Relaxed structures from a DFT study of these cases:
- WF6 adsorbed on a full inhibitor layer of butanethiol (bound by BuSH → C4H9S* + ½ H2; 5.6 per nm²) on bare TiN(100)
- the reaction WF6 → WF5* + F* at a full inhibitor layer of butanethiol (bound by BuSH → C4H9S* + ½ H2; 5.6 per nm²) on bare TiN(100)
- the reaction [C4H9S]* + WF6 → F* + [C4H9S]WF5 at a full inhibitor layer of butanethiol (bound by BuSH → C4H9S* + ½ H2; 5.6 per nm²) on bare TiN(100)
- WF6 adsorbed on a full inhibitor layer of butanethiol (bound by BuSH → C4H9S* + ½ H2; 5.6 per nm²), less one molecule per cell, on bare TiN(100)
- the reaction WF6 → WF6* (between the inhibitors) at a full inhibitor layer of butanethiol (bound by BuSH → C4H9S* + ½ H2; 5.6 per nm²), less one molecule per cell, on bare TiN(100)
- the reaction [C4H9S]* + WF6 → F* + [C4H9S]WF5 at a full inhibitor layer of butanethiol (bound by BuSH → C4H9S* + ½ H2; 5.6 per nm²), less one molecule per cell, on bare TiN(100)

They can include metastable forms and reference structures, such as a clean host or a free molecule. Learned potentials proposed many of the starting structures, and made any amorphous part.

A slab (C40F6H90N80S10Ti80W), relaxed in r2SCAN+rVV10 with the first 80 atoms held:
307
Lattice="13.3585 0 0 0 13.3585 0 0 0 30" pbc="T T F"
N 0 0 6
N 6.679 0 6
Ti 4.676 0.668 6
Ti 11.355 0.668 6
N 2.672 1.336 6
N 9.351 1.336 6
Ti 0.668 2.004 6
Ti 7.347 2.004 6
N 5.343 2.672 6
N 12.023 2.672 6
Ti 3.34 3.34 6
Ti 10.019 3.34 6
N 1.336 4.008 6
N 8.015 4.008 6
Ti 6.011 4.676 6
Ti 12.691 4.676 6
N 4.008 5.343 6
N 10.687 5.343 6
Ti 2.004 6.011 6
Ti 8.683 6.011 6
N 0 6.679 6
N 6.679 6.679 6
Ti 4.676 7.347 6
Ti 11.355 7.347 6
N 2.672 8.015 6
N 9.351 8.015 6
Ti 0.668 8.683 6
Ti 7.347 8.683 6
N 5.343 9.351 6
N 12.023 9.351 6
Ti 3.34 10.019 6
Ti 10.019 10.019 6
N 1.336 10.687 6
N 8.015 10.687 6
Ti 6.011 11.355 6
Ti 12.691 11.355 6
N 4.008 12.023 6
N 10.687 12.023 6
Ti 2.004 12.691 6
Ti 8.683 12.691 6
Ti 0 0 8.112
Ti 6.679 0 8.112
N 4.676 0.668 8.112
N 11.355 0.668 8.112
Ti 2.672 1.336 8.112
Ti 9.351 1.336 8.112
N 0.668 2.004 8.112
N 7.347 2.004 8.112
Ti 5.343 2.672 8.112
Ti 12.023 2.672 8.112
N 3.34 3.34 8.112
N 10.019 3.34 8.112
Ti 1.336 4.008 8.112
Ti 8.015 4.008 8.112
N 6.011 4.676 8.112
N 12.691 4.676 8.112
Ti 4.008 5.343 8.112
Ti 10.687 5.343 8.112
N 2.004 6.011 8.112
N 8.683 6.011 8.112
Ti 0 6.679 8.112
Ti 6.679 6.679 8.112
N 4.676 7.347 8.112
N 11.355 7.347 8.112
Ti 2.672 8.015 8.112
Ti 9.351 8.015 8.112
N 0.668 8.683 8.112
N 7.347 8.683 8.112
Ti 5.343 9.351 8.112
Ti 12.023 9.351 8.112
N 3.34 10.019 8.112
N 10.019 10.019 8.112
Ti 1.336 10.687 8.112
Ti 8.015 10.687 8.112
N 6.011 11.355 8.112
N 12.691 11.355 8.112
Ti 4.008 12.023 8.112
Ti 10.687 12.023 8.112
N 2.004 12.691 8.112
N 8.683 12.691 8.112
Ti 4.661 0.661 10.236
Ti 11.367 0.673 10.223
Ti 0.653 1.996 10.236
Ti 7.359 2.009 10.223
Ti 3.351 3.345 10.223
Ti 10.005 3.332 10.236
Ti 5.997 4.668 10.236
Ti 12.702 4.681 10.223
Ti 1.989 6.004 10.236
Ti 8.695 6.017 10.223
Ti 11.341 7.34 10.236
Ti 4.687 7.353 10.222
Ti 0.679 8.688 10.223
Ti 7.333 8.675 10.236
Ti 3.325 10.012 10.236
Ti 10.031 10.024 10.224
Ti 12.676 11.347 10.236
Ti 6.023 11.361 10.222
Ti 2.015 12.697 10.223
Ti 8.669 12.683 10.236
N 6.673 0.009 10.266
N 2.665 1.345 10.266
N 9.355 1.325 10.269
N 5.347 2.661 10.269
N 12.016 2.68 10.266
N 1.339 3.997 10.269
N 8.008 4.016 10.266
N 10.691 5.333 10.269
N 4.001 5.352 10.266
N 6.683 6.669 10.269
N 13.352 6.688 10.266
N 2.675 8.004 10.269
N 9.345 8.024 10.266
N 12.027 9.34 10.27
N 5.337 9.36 10.266
N 1.329 10.696 10.266
N 8.019 10.676 10.269
N 4.011 12.012 10.268
N 10.68 12.031 10.266
N 0.004 13.348 10.269
N 4.605 0.635 12.293
N 11.415 0.699 12.255
N 0.597 1.971 12.293
N 7.407 2.034 12.254
N 9.948 3.306 12.292
N 3.4 3.371 12.254
N 5.94 4.642 12.291
N 12.751 4.706 12.255
N 1.933 5.978 12.292
N 8.743 6.042 12.254
N 11.285 7.314 12.294
N 4.735 7.378 12.253
N 7.276 8.65 12.291
N 0.728 8.714 12.254
N 3.269 9.986 12.292
N 10.079 10.049 12.256
N 12.62 11.321 12.293
N 6.072 11.386 12.253
N 2.064 12.722 12.254
N 8.612 12.657 12.292
Ti 6.671 0.022 12.376
Ti 9.365 1.313 12.373
Ti 2.664 1.358 12.377
Ti 5.357 2.65 12.372
Ti 12.015 2.693 12.377
Ti 1.349 3.986 12.373
Ti 8.007 4.029 12.376
Ti 10.701 5.322 12.374
Ti 3.999 5.365 12.376
Ti 6.692 6.658 12.372
Ti 13.351 6.7 12.379
Ti 2.685 7.994 12.373
Ti 9.343 8.036 12.377
Ti 12.037 9.328 12.374
Ti 5.335 9.373 12.375
Ti 1.328 10.709 12.377
Ti 8.029 10.665 12.373
Ti 4.021 12.002 12.372
Ti 10.679 12.043 12.377
Ti 0.014 13.337 12.373
S 10.273 0.073 14.506
S 6.267 1.419 14.505
S 2.258 2.759 14.505
S 11.604 4.087 14.506
S 7.595 5.426 14.501
S 3.594 6.765 14.503
S 12.954 8.09 14.51
S 8.929 9.428 14.506
S 4.928 10.777 14.501
S 0.922 12.105 14.505
H 9.427 3.254 15.136
H 5.41 4.62 15.149
H 6.739 8.628 15.141
H 4.088 0.604 15.16
H 0.081 1.942 15.163
H 1.421 5.956 15.196
H 10.783 7.258 15.165
H 2.75 9.96 15.159
H 12.105 11.285 15.161
H 8.095 12.608 15.155
C 5.044 0.754 15.676
C 1.037 2.092 15.678
C 10.375 3.412 15.664
C 6.366 4.76 15.666
C 2.387 6.1 15.693
C 11.735 7.419 15.684
C 7.692 8.765 15.664
C 3.706 10.114 15.674
C 13.06 11.435 15.677
C 9.05 12.758 15.673
H 1.4 1.106 15.979
H 10.741 2.429 15.971
H 6.722 3.772 15.964
H 2.752 5.113 15.987
H 12.104 6.439 15.996
H 8.042 7.775 15.963
H 4.069 9.131 15.981
H 0.065 10.45 15.979
H 9.413 11.773 15.973
H 5.405 13.128 15.981
H 8.455 1.267 16.547
H 4.453 2.626 16.546
H 9.77 5.281 16.534
H 5.773 6.625 16.549
H 11.182 9.311 16.536
H 7.105 10.633 16.544
H 3.111 11.987 16.537
H 0.441 3.959 16.558
H 1.795 7.96 16.587
H 12.471 13.306 16.55
C 8.882 0.315 16.876
C 4.88 1.674 16.877
C 0.873 3.006 16.883
C 10.184 4.324 16.867
C 6.209 5.674 16.873
C 2.26 7.019 16.899
C 11.557 8.341 16.88
C 7.53 9.678 16.87
C 3.542 11.038 16.871
C 12.896 12.352 16.88
H 9.871 0.539 17.294
H 5.869 1.898 17.292
H 1.862 3.233 17.297
H 11.162 4.54 17.314
H 7.202 5.903 17.278
H 3.266 7.27 17.258
H 12.536 8.523 17.341
H 8.52 9.897 17.287
H 4.532 11.267 17.282
H 0.527 12.574 17.297
H 8.3 3.484 17.478
H 9.627 7.599 17.47
H 5.668 8.835 17.543
H 7.02 12.831 17.546
H 3.017 0.835 17.553
H 12.378 2.146 17.553
H 4.36 4.822 17.567
H 1.686 10.192 17.559
H 11.031 11.517 17.551
H 0.454 6.162 17.716
C 9.278 3.702 17.924
C 10.612 7.758 17.925
C 4.007 1.061 17.967
C 0.006 2.383 17.971
C 5.353 5.052 17.97
C 1.473 6.398 18.048
C 6.658 9.06 17.957
C 2.677 10.426 17.966
C 12.021 11.739 17.967
C 8.009 13.057 17.963
H 9.694 2.735 18.226
H 10.972 6.77 18.224
H 4.434 0.099 18.268
H 0.443 1.425 18.272
H 5.79 4.091 18.262
H 1.931 5.439 18.316
H 7.086 8.098 18.255
H 3.11 9.468 18.269
H 12.443 10.773 18.266
H 8.435 12.094 18.263
H 11.44 0.238 18.937
H 7.419 1.554 18.93
H 3.42 2.919 18.933
H 12.756 4.238 18.925
H 8.698 5.558 18.9
H 4.778 6.907 18.945
H 10.099 9.628 18.911
H 6.074 10.915 18.93
H 2.089 12.286 18.928
H 0.88 8.222 19.074
C 7.859 0.588 19.19
C 3.861 1.953 19.192
C 13.204 3.278 19.191
C 9.109 4.578 19.156
C 5.218 5.939 19.2
C 10.476 8.633 19.163
C 6.513 9.947 19.186
C 2.533 11.322 19.189
C 11.877 12.628 19.194
C 1.421 7.293 19.278
H 10.07 4.745 19.641
H 2.428 7.563 19.607
H 7.485 10.138 19.648
H 3.505 11.521 19.646
H 8.829 0.784 19.654
H 4.832 2.15 19.653
H 0.811 3.489 19.657
H 6.192 6.131 19.655
H 11.442 8.763 19.659
H 12.849 12.82 19.656
H 7.22 0.12 19.942
H 3.223 1.487 19.947
H 12.566 2.814 19.947
H 8.443 4.115 19.888
H 9.792 8.188 19.889
H 5.874 9.479 19.939
H 1.899 10.857 19.946
H 11.239 12.162 19.948
H 4.582 5.474 19.956
H 0.924 6.794 20.108
F 11.926 6.107 20.38
F 9.914 6.492 22.007
F 11.245 4.239 22.076
W 11.697 6.031 22.229
F 12.15 7.825 22.328
F 0.123 5.56 22.399
F 11.479 5.963 24.06

A slab (C40F6H90N80S10Ti80W), relaxed in r2SCAN+rVV10 with the first 80 atoms held:
307
Lattice="13.3585 0 0 0 13.3585 0 0 0 30" pbc="T T F"
N 0 0 6
N 6.679 0 6
Ti 4.676 0.668 6
Ti 11.355 0.668 6
N 2.672 1.336 6
N 9.351 1.336 6
Ti 0.668 2.004 6
Ti 7.347 2.004 6
N 5.343 2.672 6
N 12.023 2.672 6
Ti 3.34 3.34 6
Ti 10.019 3.34 6
N 1.336 4.008 6
N 8.015 4.008 6
Ti 6.011 4.676 6
Ti 12.691 4.676 6
N 4.008 5.343 6
N 10.687 5.343 6
Ti 2.004 6.011 6
Ti 8.683 6.011 6
N 0 6.679 6
N 6.679 6.679 6
Ti 4.676 7.347 6
Ti 11.355 7.347 6
N 2.672 8.015 6
N 9.351 8.015 6
Ti 0.668 8.683 6
Ti 7.347 8.683 6
N 5.343 9.351 6
N 12.023 9.351 6
Ti 3.34 10.019 6
Ti 10.019 10.019 6
N 1.336 10.687 6
N 8.015 10.687 6
Ti 6.011 11.355 6
Ti 12.691 11.355 6
N 4.008 12.023 6
N 10.687 12.023 6
Ti 2.004 12.691 6
Ti 8.683 12.691 6
Ti 0 0 8.112
Ti 6.679 0 8.112
N 4.676 0.668 8.112
N 11.355 0.668 8.112
Ti 2.672 1.336 8.112
Ti 9.351 1.336 8.112
N 0.668 2.004 8.112
N 7.347 2.004 8.112
Ti 5.343 2.672 8.112
Ti 12.023 2.672 8.112
N 3.34 3.34 8.112
N 10.019 3.34 8.112
Ti 1.336 4.008 8.112
Ti 8.015 4.008 8.112
N 6.011 4.676 8.112
N 12.691 4.676 8.112
Ti 4.008 5.343 8.112
Ti 10.687 5.343 8.112
N 2.004 6.011 8.112
N 8.683 6.011 8.112
Ti 0 6.679 8.112
Ti 6.679 6.679 8.112
N 4.676 7.347 8.112
N 11.355 7.347 8.112
Ti 2.672 8.015 8.112
Ti 9.351 8.015 8.112
N 0.668 8.683 8.112
N 7.347 8.683 8.112
Ti 5.343 9.351 8.112
Ti 12.023 9.351 8.112
N 3.34 10.019 8.112
N 10.019 10.019 8.112
Ti 1.336 10.687 8.112
Ti 8.015 10.687 8.112
N 6.011 11.355 8.112
N 12.691 11.355 8.112
Ti 4.008 12.023 8.112
Ti 10.687 12.023 8.112
N 2.004 12.691 8.112
N 8.683 12.691 8.112
Ti 4.662 0.661 10.236
Ti 11.366 0.673 10.224
Ti 0.655 1.997 10.236
Ti 7.359 2.009 10.224
Ti 3.351 3.345 10.224
Ti 10.006 3.333 10.236
Ti 5.998 4.668 10.236
Ti 12.702 4.681 10.224
Ti 1.99 6.004 10.236
Ti 8.695 6.017 10.224
Ti 11.342 7.34 10.236
Ti 4.687 7.353 10.223
Ti 0.679 8.688 10.224
Ti 7.334 8.676 10.236
Ti 3.326 10.012 10.236
Ti 10.031 10.024 10.224
Ti 12.678 11.347 10.236
Ti 6.023 11.36 10.223
Ti 2.015 12.696 10.224
Ti 8.67 12.683 10.236
N 6.673 0.008 10.267
N 2.665 1.344 10.267
N 9.355 1.326 10.27
N 5.347 2.662 10.269
N 12.017 2.68 10.267
N 1.339 3.998 10.269
N 8.009 4.016 10.267
N 10.691 5.333 10.27
N 4.001 5.352 10.267
N 6.683 6.669 10.269
N 13.352 6.688 10.267
N 2.675 8.005 10.27
N 9.345 8.023 10.267
N 12.027 9.341 10.27
N 5.337 9.359 10.267
N 1.33 10.695 10.267
N 8.019 10.677 10.269
N 4.011 12.013 10.269
N 10.681 12.031 10.267
N 0.004 13.349 10.27
N 4.606 0.636 12.293
N 11.415 0.698 12.257
N 0.599 1.971 12.293
N 7.407 2.034 12.255
N 9.949 3.307 12.292
N 3.399 3.37 12.256
N 5.941 4.643 12.291
N 12.751 4.706 12.256
N 1.935 5.979 12.293
N 8.743 6.042 12.255
N 11.286 7.315 12.294
N 4.735 7.378 12.254
N 0.728 8.714 12.255
N 7.277 8.65 12.291
N 3.27 9.986 12.293
N 10.079 10.049 12.257
N 12.622 11.322 12.293
N 6.071 11.385 12.254
N 2.064 12.722 12.255
N 8.614 12.658 12.292
Ti 6.671 0.022 12.378
Ti 9.365 1.312 12.374
Ti 2.663 1.359 12.379
Ti 5.357 2.649 12.374
Ti 12.014 2.694 12.379
Ti 1.35 3.986 12.376
Ti 8.006 4.03 12.378
Ti 10.701 5.321 12.375
Ti 3.999 5.366 12.379
Ti 6.693 6.657 12.374
Ti 13.351 6.701 12.381
Ti 2.685 7.993 12.375
Ti 9.343 8.037 12.38
Ti 12.038 9.327 12.376
Ti 5.335 9.374 12.378
Ti 1.327 10.71 12.379
Ti 8.029 10.664 12.375
Ti 4.021 12.001 12.374
Ti 10.679 12.044 12.379
Ti 0.014 13.336 12.375
S 10.273 0.073 14.508
S 6.267 1.419 14.508
S 2.257 2.76 14.51
S 11.606 4.088 14.506
S 7.598 5.426 14.504
S 3.599 6.764 14.505
S 12.955 8.091 14.512
S 8.933 9.428 14.508
S 4.931 10.776 14.505
S 0.925 12.108 14.509
H 9.425 3.264 15.135
H 6.745 8.626 15.149
H 4.086 0.611 15.163
H 0.076 1.954 15.168
H 5.412 4.629 15.158
H 1.424 5.961 15.193
H 10.784 7.263 15.17
H 2.753 9.964 15.165
H 12.106 11.294 15.167
H 8.094 12.613 15.157
C 5.042 0.755 15.679
C 1.033 2.098 15.683
C 10.375 3.413 15.662
C 6.371 4.761 15.672
C 2.389 6.1 15.692
C 11.737 7.42 15.688
C 7.699 8.764 15.67
C 3.71 10.112 15.679
C 13.063 11.44 15.682
C 9.049 12.759 15.674
H 1.39 1.111 15.984
H 10.735 2.426 15.962
H 6.722 3.769 15.963
H 2.749 5.112 15.985
H 12.105 6.438 15.996
H 8.051 7.774 15.968
H 4.071 9.127 15.981
H 0.065 10.453 15.982
H 9.41 11.771 15.972
H 5.4 13.126 15.979
H 9.788 5.282 16.545
H 11.182 9.308 16.544
H 8.468 1.27 16.553
H 4.467 2.629 16.555
H 0.461 3.974 16.561
H 5.802 6.628 16.565
H 1.819 7.969 16.583
H 7.116 10.632 16.552
H 3.129 11.986 16.552
H 12.487 13.314 16.558
C 8.886 0.312 16.88
C 4.883 1.671 16.883
C 0.874 3.014 16.888
C 10.194 4.318 16.87
C 6.224 5.67 16.884
C 2.26 7.018 16.899
C 11.563 8.341 16.885
C 7.539 9.676 16.876
C 3.551 11.031 16.881
C 12.903 12.356 16.886
H 9.875 0.526 17.302
H 5.874 1.883 17.303
H 1.864 3.224 17.31
H 11.174 4.522 17.317
H 7.218 5.881 17.294
H 3.264 7.246 17.278
H 12.545 8.528 17.339
H 8.529 9.893 17.293
H 4.542 11.248 17.297
H 0.534 12.568 17.307
H 3.008 0.853 17.548
H 12.356 2.196 17.546
H 8.297 3.509 17.485
H 9.646 7.576 17.484
H 5.673 8.843 17.549
H 11.027 11.537 17.546
H 7.011 12.848 17.541
H 4.358 4.845 17.566
H 1.684 10.201 17.555
H 0.42 6.199 17.669
C 9.284 3.697 17.924
C 10.628 7.755 17.938
C 4.001 1.062 17.966
C 13.346 2.407 17.969
C 5.355 5.054 17.974
C 1.436 6.408 18.027
C 6.665 9.06 17.963
C 2.676 10.418 17.968
C 12.018 11.746 17.967
C 8.002 13.059 17.961
H 9.681 2.716 18.204
H 11.003 6.776 18.25
H 4.413 0.092 18.261
H 0.4 1.437 18.268
H 5.773 4.083 18.259
H 1.864 5.437 18.299
H 7.087 8.093 18.255
H 3.096 9.451 18.262
H 12.429 10.775 18.263
H 8.416 12.089 18.256
H 11.462 0.249 18.944
H 7.442 1.56 18.939
H 3.445 2.924 18.944
H 12.791 4.276 18.934
H 8.767 5.552 18.941
H 10.105 9.637 18.893
H 6.103 10.916 18.944
H 2.111 12.276 18.947
H 4.813 6.911 18.964
H 0.889 8.251 19.042
C 7.862 0.584 19.193
C 3.865 1.947 19.198
C 13.202 3.298 19.195
C 9.15 4.554 19.173
C 5.233 5.932 19.211
C 10.478 8.645 19.163
C 6.529 9.942 19.196
C 2.538 11.302 19.2
C 11.879 12.63 19.199
C 1.375 7.296 19.262
H 2.379 7.515 19.634
H 8.833 0.758 19.665
H 4.837 2.12 19.666
H 0.812 3.469 19.673
H 10.122 4.682 19.651
H 6.21 6.1 19.671
H 11.438 8.78 19.669
H 7.502 10.119 19.66
H 3.512 11.481 19.665
H 12.851 12.803 19.669
H 7.21 0.123 19.938
H 3.213 1.488 19.945
H 12.541 2.85 19.94
H 8.479 4.099 19.904
H 9.785 8.21 19.886
H 5.884 9.477 19.945
H 1.893 10.838 19.949
H 11.227 12.171 19.944
H 4.586 5.472 19.961
H 0.818 6.815 20.065
F 11.885 6.142 20.519
F 9.645 6.411 21.847
F 11.135 4.288 22.195
W 11.414 6.116 22.323
F 11.694 7.945 22.398
F 13.189 5.823 22.757
F 10.947 6.086 24.109

A slab (C40F6H90N80S10Ti80W), relaxed in r2SCAN+rVV10 with the first 80 atoms held:
307
Lattice="13.3585 0 0 0 13.3585 0 0 0 30" pbc="T T F"
N 0 0 6
N 6.679 0 6
Ti 4.676 0.668 6
Ti 11.355 0.668 6
N 2.672 1.336 6
N 9.351 1.336 6
Ti 0.668 2.004 6
Ti 7.347 2.004 6
N 5.343 2.672 6
N 12.023 2.672 6
Ti 3.34 3.34 6
Ti 10.019 3.34 6
N 1.336 4.008 6
N 8.015 4.008 6
Ti 6.011 4.676 6
Ti 12.691 4.676 6
N 4.008 5.343 6
N 10.687 5.343 6
Ti 2.004 6.011 6
Ti 8.683 6.011 6
N 0 6.679 6
N 6.679 6.679 6
Ti 4.676 7.347 6
Ti 11.355 7.347 6
N 2.672 8.015 6
N 9.351 8.015 6
Ti 0.668 8.683 6
Ti 7.347 8.683 6
N 5.343 9.351 6
N 12.023 9.351 6
Ti 3.34 10.019 6
Ti 10.019 10.019 6
N 1.336 10.687 6
N 8.015 10.687 6
Ti 6.011 11.355 6
Ti 12.691 11.355 6
N 4.008 12.023 6
N 10.687 12.023 6
Ti 2.004 12.691 6
Ti 8.683 12.691 6
Ti 0 0 8.112
Ti 6.679 0 8.112
N 4.676 0.668 8.112
N 11.355 0.668 8.112
Ti 2.672 1.336 8.112
Ti 9.351 1.336 8.112
N 0.668 2.004 8.112
N 7.347 2.004 8.112
Ti 5.343 2.672 8.112
Ti 12.023 2.672 8.112
N 3.34 3.34 8.112
N 10.019 3.34 8.112
Ti 1.336 4.008 8.112
Ti 8.015 4.008 8.112
N 6.011 4.676 8.112
N 12.691 4.676 8.112
Ti 4.008 5.343 8.112
Ti 10.687 5.343 8.112
N 2.004 6.011 8.112
N 8.683 6.011 8.112
Ti 0 6.679 8.112
Ti 6.679 6.679 8.112
N 4.676 7.347 8.112
N 11.355 7.347 8.112
Ti 2.672 8.015 8.112
Ti 9.351 8.015 8.112
N 0.668 8.683 8.112
N 7.347 8.683 8.112
Ti 5.343 9.351 8.112
Ti 12.023 9.351 8.112
N 3.34 10.019 8.112
N 10.019 10.019 8.112
Ti 1.336 10.687 8.112
Ti 8.015 10.687 8.112
N 6.011 11.355 8.112
N 12.691 11.355 8.112
Ti 4.008 12.023 8.112
Ti 10.687 12.023 8.112
N 2.004 12.691 8.112
N 8.683 12.691 8.112
Ti 4.678 0.648 10.226
Ti 11.372 0.654 10.237
Ti 7.354 2.008 10.232
Ti 3.329 3.346 10.218
Ti 10.026 3.337 10.235
N 1.329 4.004 10.243
Ti 6.001 4.668 10.213
N 4.001 5.343 10.248
N 10.691 5.339 10.238
Ti 1.994 6.02 10.247
Ti 8.689 5.99 10.219
N 6.669 6.675 10.242
Ti 4.64 7.34 10.207
Ti 11.367 7.339 10.215
N 2.667 8.013 10.249
Ti 0.68 8.661 10.209
Ti 7.328 8.689 10.215
N 12.023 9.348 10.244
Ti 3.326 10.015 10.221
Ti 10.029 10.039 10.208
Ti 6.029 11.382 10.225
Ti 12.68 11.356 10.212
N 10.683 12.027 10.242
Ti 2.022 12.7 10.218
Ti 8.679 12.676 10.228
N 6.688 0.007 10.253
N 2.679 1.337 10.257
N 9.356 1.331 10.259
Ti 0.668 1.984 10.25
N 5.342 2.662 10.257
N 12.031 2.673 10.296
N 8.011 4.002 10.252
Ti 12.695 4.676 10.313
N 13.352 6.677 10.304
N 9.343 8.019 10.255
N 5.332 9.36 10.255
N 1.329 10.689 10.267
N 8.017 10.675 10.262
N 4.016 12.011 10.286
N 0.01 13.348 10.281
Ti 6.676 6.668 12.241
N 7.248 8.647 12.24
N 0.709 8.704 12.233
N 12.638 11.339 12.246
N 6.084 11.391 12.247
N 2.063 12.699 12.226
N 4.709 0.64 12.282
N 11.368 0.634 12.292
Ti 9.336 1.322 12.275
N 7.365 2.027 12.31
Ti 5.331 2.669 12.274
N 3.342 3.348 12.281
N 10.007 3.326 12.305
Ti 1.402 3.987 12.284
N 5.993 4.665 12.271
Ti 10.619 5.343 12.281
N 2.015 6.009 12.303
N 8.678 6.035 12.313
N 11.316 7.34 12.267
N 4.675 7.374 12.295
Ti 9.329 8.016 12.348
Ti 11.971 9.403 12.341
N 3.27 10.005 12.255
N 10.055 10.053 12.266
Ti 8.036 10.645 12.348
N 8.679 12.661 12.282
N 0.686 1.947 12.354
Ti 5.325 9.358 12.352
Ti 1.335 10.692 12.402
Ti 4.039 12 12.419
Ti 0.034 13.302 12.372
Ti 6.702 0.001 12.521
Ti 2.706 1.318 12.499
Ti 11.999 2.623 12.499
Ti 7.99 4.005 12.511
N 12.697 4.666 12.515
Ti 4.029 5.334 12.518
Ti 2.694 8.003 12.49
Ti 10.669 12.052 12.508
Ti 13.308 6.883 12.683
F 1.181 3.878 14.208
F 10.981 5.405 14.221
F 2.594 7.946 14.281
S 12.788 8.729 14.5
S 8.833 9.187 14.452
S 5.028 10.666 14.478
S 1.122 12.007 14.547
F 0.212 6.219 14.554
S 3.469 1.223 14.739
S 7.067 0.678 14.769
W 12.64 4.402 14.759
S 8.062 4.651 14.774
S 4.523 5.298 14.79
S 10.686 12.71 14.789
S 11.683 2.388 14.969
H 6.641 8.29 14.976
H 2.886 9.938 15.305
H 2.215 5.693 15.361
H 11.094 7.323 15.48
C 7.613 8.321 15.487
H 7.961 7.291 15.61
H 1.83 2.653 15.749
H 6.249 3.375 15.743
C 3.896 9.96 15.713
H 12.577 11.084 15.706
H 8.816 11.542 15.726
C 11.68 8.173 15.832
H 1.381 0.958 15.867
C 3.089 5.377 15.917
H 4.203 8.923 15.869
C 2.207 1.664 15.976
H 10.976 8.984 16.024
C 0.251 11.296 15.983
H 5.369 12.865 15.957
C 7.192 3.778 16.114
C 9.827 11.749 16.077
H 9.812 1.572 16.195
H 2.932 4.347 16.24
H 0.745 10.343 16.184
H 10.333 10.787 16.172
C 6.388 13.149 16.212
H 10.003 3.35 16.314
F 0.403 4.206 16.277
F 11.591 4.954 16.308
C 10.507 2.388 16.388
H 7.817 2.94 16.423
H 6.963 12.233 16.372
H 7.113 10.044 16.659
C 7.508 9.036 16.827
H 3.51 11.742 16.841
H 6.333 5.568 16.885
H 13.085 6.954 16.924
H 3.016 7.301 16.86
C 3.943 10.748 17.011
H 13.09 13.107 17.004
C 3.302 6.279 17.127
C 12.443 7.821 17.099
H 8.517 9.156 17.235
C 0.303 12.193 17.205
H 9.193 0.007 17.34
H 5.779 1.555 17.252
C 6.97 4.759 17.251
H 4.983 10.908 17.313
C 6.397 0.676 17.448
C 2.768 1.638 17.388
H 4.359 6.306 17.409
H 5.638 8.17 17.444
H 13.095 8.654 17.387
H 1.334 12.506 17.4
C 9.807 12.465 17.416
H 3.622 2.325 17.454
H 7.927 5.216 17.528
H 3.161 0.64 17.621
H 7.409 1.049 17.644
H 11.735 1.253 17.724
C 11.269 2.24 17.693
H 12.076 2.976 17.726
H 10.816 12.795 17.675
C 6.648 8.304 17.846
H 2.193 9.773 17.791
H 10.806 6.706 17.917
H 1.453 5.6 17.999
H 7.053 7.302 17.995
C 3.204 10.026 18.13
H 1.327 3.028 18.165
H 5.366 3.688 18.195
C 11.467 7.52 18.232
H 12.108 11.091 18.215
H 0.862 1.354 18.339
H 9.708 4.43 18.32
C 2.482 5.79 18.32
H 3.699 9.07 18.321
H 8.252 11.252 18.265
C 1.713 2.036 18.417
H 10.83 8.398 18.401
C 13.105 11.486 18.44
C 6.34 4.108 18.475
C 9.26 11.58 18.531
H 4.863 12.95 18.488
H 2.883 4.82 18.638
H 9.863 10.667 18.6
H 9.403 1.916 18.736
H 0.368 10.612 18.663
C 5.876 13.309 18.684
H 6.958 3.262 18.791
C 10.351 2.44 18.903
H 6.484 12.415 18.867
H 6.196 10.038 19.078
C 10.093 3.911 19.199
H 1.975 7.688 19.232
C 6.587 9.023 19.187
H 2.668 11.803 19.256
H 5.51 5.905 19.364
H 12.797 6.256 19.377
C 3.136 10.828 19.422
H 11.019 4.413 19.484
C 2.484 6.759 19.494
C 12.175 7.143 19.524
H 12.406 13.257 19.486
C 6.164 5.073 19.638
H 7.582 9.098 19.633
C 13.046 12.389 19.664
H 5.217 1.695 19.785
C 2.251 2.028 19.84
H 10.807 1.964 19.778
H 3.503 7.014 19.8
H 4.134 11.008 19.826
H 8.626 13.191 19.832
C 5.865 0.828 19.928
H 7.124 5.497 19.945
H 12.829 7.951 19.865
H 5.943 8.494 19.894
C 9.229 12.282 19.88
H 0.679 12.767 19.923
H 3.055 2.76 19.961
H 9.372 4.037 20.011
H 2.66 1.049 20.106
H 6.865 1.201 20.163
H 2.556 10.306 20.187
H 10.232 12.57 20.2
H 11.465 6.927 20.325
H 1.973 6.335 20.361
H 5.724 4.577 20.506
H 12.655 11.858 20.534
H 1.471 2.273 20.564
H 8.8 11.64 20.653
H 5.501 0.278 20.798
